Relaxed structures from a DFT study of the reaction SiH2Cl2(g) → SiH2Cl* + Cl* (dissociative adsorption) at two bonded surface atoms (bare Ge and bare Ge) on otherwise H-covered Ge(110)

They can include metastable forms and reference structures, such as a clean host or a free molecule. Learned potentials proposed many of the starting structures, and made any amorphous part.

A slab (Cl2Ge60H24Si), relaxed in r2SCAN+rVV10 with the first 24 atoms held:
87
Lattice="12.0007 0 0 0 11.3144 0 0 0 27.5" pbc="T T F"
H 0 0.889 6
H 4 0.889 6
H 8.001 0.889 6
H 2 3.354 6
H 6 3.354 6
H 10.001 3.354 6
H 0 6.546 6
H 4 6.546 6
H 8.001 6.546 6
H 2 9.011 6
H 6 9.011 6
H 10.001 9.011 6
Ge 0 0 7.257
Ge 4 0 7.257
Ge 8.001 0 7.257
Ge 2 4.243 7.257
Ge 6 4.243 7.257
Ge 10.001 4.243 7.257
Ge 0 5.657 7.257
Ge 4 5.657 7.257
Ge 8.001 5.657 7.257
Ge 2 9.9 7.257
Ge 6 9.9 7.257
Ge 10.001 9.9 7.257
Ge 4.007 1.413 9.235
Ge 7.992 1.411 9.242
Ge 11.997 1.413 9.236
Ge 1.999 2.815 9.224
Ge 5.999 2.834 9.238
Ge 9.997 2.825 9.238
Ge 0.001 7.079 9.229
Ge 4.003 7.072 9.245
Ge 8.002 7.074 9.237
Ge 2.004 8.486 9.238
Ge 6.002 8.484 9.237
Ge 10.001 8.489 9.238
Ge 0.011 0.003 11.232
Ge 5.998 4.246 11.23
Ge 9.999 4.249 11.224
Ge 2.007 4.257 11.196
Ge 0 5.665 11.219
Ge 7.997 5.663 11.23
Ge 2.011 9.899 11.232
Ge 5.993 9.871 11.248
Ge 10 9.911 11.226
Ge 4.011 11.31 11.225
Ge 7.99 11.313 11.242
Ge 4.002 5.671 11.257
Ge -0.001 1.427 13.224
Ge 4.038 1.417 13.208
Ge 7.995 1.427 13.229
Ge 2.028 2.814 13.195
Ge 10.005 2.835 13.216
Ge 6.011 2.865 13.241
Ge 7.997 7.057 13.236
Ge 11.994 7.111 13.188
Ge 5.97 8.438 13.248
Ge 2.011 8.496 13.235
Ge 9.975 8.497 13.214
Ge 3.947 6.991 13.33
Ge 2.214 4.597 14.842
Ge 5.936 4.315 15.202
Ge 10.033 4.261 15.186
Ge 0.039 5.65 15.154
Ge 8.007 5.616 15.202
Ge 1.999 9.936 15.209
Ge 6.003 9.902 15.195
Ge 9.998 9.921 15.187
Ge 4.014 11.303 15.181
Ge 7.996 11.3 15.192
Ge 11.994 11.312 15.194
Ge 4.081 5.931 15.666
H 4.055 0.903 16.423
H 11.955 0.902 16.44
H 6.06 3.356 16.411
H 10.079 3.37 16.442
H 8.04 6.537 16.438
H 0.1 6.56 16.393
H 10.01 9.025 16.44
H 7.989 0.869 16.454
H 1.991 2.783 16.484
H 2.002 9.046 16.465
H 5.997 9.038 16.47
Si 2.323 2.911 17.931
H 3.718 3.336 18.127
Cl 1.061 4.304 18.718
Cl 2.015 1.106 18.824

A slab (Cl2Ge60H24Si), relaxed in r2SCAN+rVV10 with the first 24 atoms held:
87
Lattice="12.0007 0 0 0 11.3144 0 0 0 27.5" pbc="T T F"
H 0 0.889 6
H 4 0.889 6
H 8.001 0.889 6
H 2 3.354 6
H 6 3.354 6
H 10.001 3.354 6
H 0 6.546 6
H 4 6.546 6
H 8.001 6.546 6
H 2 9.011 6
H 6 9.011 6
H 10.001 9.011 6
Ge 0 0 7.257
Ge 4 0 7.257
Ge 8.001 0 7.257
Ge 2 4.243 7.257
Ge 6 4.243 7.257
Ge 10.001 4.243 7.257
Ge 0 5.657 7.257
Ge 4 5.657 7.257
Ge 8.001 5.657 7.257
Ge 2 9.9 7.257
Ge 6 9.9 7.257
Ge 10.001 9.9 7.257
Ge 4.006 1.414 9.236
Ge 7.992 1.413 9.24
Ge 11.997 1.414 9.237
Ge 1.999 2.817 9.23
Ge 5.999 2.832 9.237
Ge 9.996 2.825 9.237
Ge 0.001 7.078 9.229
Ge 4.001 7.072 9.243
Ge 8.002 7.073 9.237
Ge 2.004 8.486 9.236
Ge 6.001 8.484 9.237
Ge 10 8.489 9.238
Ge 0.009 0.007 11.234
Ge 4.009 -0.001 11.228
Ge 7.989 0.003 11.239
Ge 5.998 4.241 11.23
Ge 9.997 4.246 11.224
Ge 2.006 4.254 11.212
Ge 4.004 5.667 11.249
Ge 7.996 5.659 11.228
Ge 11.999 5.662 11.218
Ge 2.009 9.904 11.226
Ge 5.994 9.878 11.243
Ge 9.998 9.915 11.223
Ge 4.037 1.412 13.222
Ge 7.993 1.426 13.23
Ge 11.997 1.424 13.234
Ge 2.027 2.809 13.219
Ge 10.003 2.833 13.217
Ge 6.007 2.864 13.244
Ge 7.993 7.057 13.231
Ge 11.989 7.119 13.179
Ge 5.973 8.447 13.24
Ge 2.01 8.494 13.218
Ge 9.968 8.498 13.206
Ge 3.956 7.004 13.305
Ge 2.211 4.606 14.862
Ge 0.032 5.663 15.139
Ge 5.932 4.325 15.196
Ge 10.033 4.265 15.181
Ge 8.006 5.62 15.2
Ge 1.998 9.92 15.194
Ge 5.998 9.899 15.196
Ge 9.989 9.91 15.184
Ge 4.006 11.294 15.194
Ge 7.992 11.296 15.192
Ge 11.99 11.29 15.191
Ge 4.095 5.965 15.621
H 4.02 0.884 16.441
H 11.958 0.863 16.449
H 6.031 3.379 16.418
H 10.083 3.38 16.442
H 8.04 6.542 16.437
H 0.087 6.56 16.392
H 1.996 9.022 16.446
H 9.999 9.009 16.434
H 7.99 0.865 16.454
H 6.006 9.025 16.464
Cl 1.757 2.972 17.422
H 4.103 4.33 18.406
H 2.022 5.674 18.383
Si 2.654 4.374 18.653
Cl 2.288 3.836 20.584
